Relaxed structures from a DFT study of randomly placed Re atoms on Al sites in Al6Re (Cmcm); 6.1 per 100 lattice sites, or 7% of the Al sites

They can include metastable forms, forms that only their symmetry keeps from distorting, and reference structures, such as a clean host or a free molecule. Many lattices were held, and may come from another functional. Learned potentials proposed many of the starting structures, and made any amorphous part.

A periodic cell (156 Al and 40 Re atoms), relaxed in PBEsol with the lattice free:
196
Lattice="-11.3961 -3.2996 -8.882 -11.4092 -3.3137 8.9044 -7.5732 13.129 -0.0044" pbc="T T T"
Al -19.029 8.74 -8.13
Al -10.017 -1.976 -6.718
Al -12.846 -1.935 -6.683
Re -11.385 0.221 -6.701
Re -15.037 3.348 -6.689
Al -16.548 7.845 -6.744
Re -13.957 0.916 -6.569
Al -16.626 1.214 -6.613
Al -12.643 4.538 -6.646
Re -18.872 6.713 -6.594
Al -17.626 4.445 -6.509
Al -19.036 9.033 -5.541
Re -15.16 -0.951 -5.386
Al -11.489 2.253 -5.266
Al -15.301 5.566 -5.33
Al -7.53 -0.998 -5.237
Re -18.93 2.372 -5.23
Al -13.836 -3.347 -4.46
Al -17.608 -0.164 -4.526
Al -12.76 -0.239 -4.462
Al -10.062 -0.131 -4.518
Al -16.536 3.196 -4.511
Al -9.015 3.495 -4.509
Al -12.748 6.198 -4.46
Al -16.511 9.696 -4.453
Al -13.753 9.81 -4.479
Al -16.581 -3.15 -4.449
Al -21.386 3.07 -4.433
Al -13.788 3.345 -4.4
Al -17.606 6.749 -4.371
Al -20.336 6.912 -4.426
Al -7.611 1.087 -3.84
Al -19.005 4.429 -3.825
Al -15.124 0.934 -3.718
Al -22.875 7.505 -3.687
Re -11.421 4.03 -3.555
Al -11.389 -2.527 -3.513
Al -15.089 7.354 -3.523
Al -19.082 -2.44 -3.435
Al -17.686 2.012 -2.467
Al -10.031 2.012 -2.454
Al -21.434 5.219 -2.459
Al -17.654 -4.652 -2.276
Al -9.017 -1.453 -2.281
Re -11.368 -0.269 -2.286
Al -12.747 1.979 -2.275
Re -15.262 2.994 -2.276
Re -7.573 3.062 -2.288
Al -16.587 5.213 -2.302
Re -11.355 6.414 -2.257
Al -20.368 -4.656 -2.175
Re -15.278 -3.592 -2.235
Al -16.549 -1.344 -2.24
Re -3.791 -0.276 -2.229
Re -18.962 -0.216 -2.231
Al -5.2 1.902 -2.237
Re -22.777 3.003 -2.207
Al -13.769 5.129 -2.171
Al -9.001 5.203 -2.184
Re -26.559 6.276 -2.169
Re -19.057 6.418 -2.192
Al -12.766 8.557 -2.194
Re -15.136 9.545 -2.233
Al -13.791 -1.411 -2.128
Al -6.233 -1.359 -2.125
Al -21.468 -1.329 -2.128
Al -24.132 5.216 -2.089
Al -6.218 5.233 -2.13
Al -17.592 8.581 -2.063
Al -9.982 8.588 -2.065
Re -20.253 8.799 -2.083
Al -20.385 1.957 -2.02
Al -7.623 0.817 -1.067
Al -15.003 0.857 -0.977
Al -19.015 4.122 -1.03
Al -11.398 4.225 -0.925
Al -22.627 7.327 -0.95
Al -15.28 7.426 -0.863
Al -7.629 7.387 -0.908
Re -11.503 -2.463 -0.823
Al -22.631 0.936 -0.775
Al -26.605 4.141 -0.792
Al -18.941 -2.274 -0.67
Al -11.479 10.991 -0.476
Al -3.874 4.467 -0.429
Al -17.515 0.119 -0.07
Al -8.937 3.266 -0.062
Al -16.547 -3.443 0.009
Al -13.889 -3.288 -0.032
Al -24.169 -3.235 0.009
Al -21.438 -3.225 0.004
Al -9.997 -0.188 -0.012
Re -20.313 -0.071 -0.018
Al -25.1 -0.007 -0.004
Re -12.716 0.011 -0.044
Al -2.397 -0.007 -0.024
Re -5.237 0.182 -0.036
Al -6.286 3.026 0.003
Al -16.553 3.228 -0.011
Al -24.097 3.291 0.031
Al -13.886 3.252 -0.031
Al -21.495 3.608 0.034
Al -27.894 6.491 0.045
Al -12.729 6.586 -0.025
Al -10.058 6.599 0.034
Al -5.113 6.824 0.009
Al -13.901 9.776 0.014
Al -16.588 10.048 -0.014
Al -20.399 6.317 0.11
Al -17.679 6.289 0.053
Al -25.188 6.644 0.061
Al -8.901 9.743 0.124
Al -6.201 9.653 0.052
Al -11.417 2.274 0.648
Al -18.998 8.672 0.625
Al -3.787 2.3 0.768
Al -22.649 -0.908 0.928
Al -15.045 -0.887 0.853
Al -7.428 -0.837 0.902
Al -19.03 2.372 0.857
Al -15.169 5.654 0.917
Al -11.302 8.957 0.932
Al -18.978 -4.217 0.988
Al -26.471 2.312 0.957
Al -7.523 5.684 0.957
Al -22.977 5.903 1.339
Al -12.627 -1.996 1.841
Al -21.361 1.401 1.982
Re -18.987 0.094 2.095
Re -3.876 0.104 2.101
Al -13.85 1.318 2.11
Re -15.117 -3.042 2.217
Al -17.576 -2.059 2.21
Al -20.382 -2.039 2.239
Re -11.388 0.274 2.197
Al -8.98 1.31 2.207
Al -16.624 1.406 2.211
Al -6.234 1.395 2.176
Re -15.165 3.54 2.236
Re -7.675 3.513 2.169
Al -12.761 4.602 2.181
Al -9.968 4.713 2.209
Re -11.446 6.824 2.242
Al -16.585 7.896 2.164
Re -15.212 10.095 2.227
Al -12.814 11.075 2.195
Re -10.121 11.117 2.171
Al -10.006 -1.916 2.336
Re -22.835 3.543 2.278
Al -25.229 4.524 2.349
Re -26.614 6.702 2.263
Re -18.992 6.776 2.261
Al -21.391 7.89 2.302
Al -13.829 7.903 2.267
Re -24.311 8.189 2.288
Al -17.665 4.483 2.414
Al -8.905 7.764 2.392
Al -20.368 4.503 2.514
Al -11.381 2.473 3.422
Al -19.014 9.05 3.428
Al -15.218 -0.79 3.5
Al -7.594 -0.862 3.574
Re -18.957 2.346 3.559
Al -15.259 5.638 3.614
Al -11.199 8.954 3.564
Al -22.714 5.112 4.325
Al -12.736 -0.067 4.437
Al -17.634 0.123 4.426
Al -21.397 2.781 4.375
Al -16.537 -3.27 4.46
Al -13.803 -3.079 4.47
Al -10.093 0.008 4.464
Al -16.567 3.076 4.454
Al -13.894 3.238 4.458
Al -8.935 3.379 4.451
Al -12.706 6.547 4.467
Al -20.322 6.586 4.503
Al -17.666 6.689 4.492
Al -16.527 9.746 4.472
Al -13.866 9.768 4.453
Al -22.771 7.624 4.946
Al -19.062 4.169 5.284
Al -11.358 -2.504 5.443
Al -11.465 4.074 5.418
Al -15.157 7.408 5.402
Al -15.174 0.726 5.598
Al -16.576 5.177 6.591
Re -11.394 -0.303 6.707
Al -12.786 1.897 6.659
Re -15.22 2.978 6.714
Al -13.818 5.196 6.696
Re -18.987 6.267 6.736
Al -20.418 8.403 6.672
Al -13.839 -1.364 6.767
Al -17.63 8.482 6.751
Al -11.376 -2.37 8.153
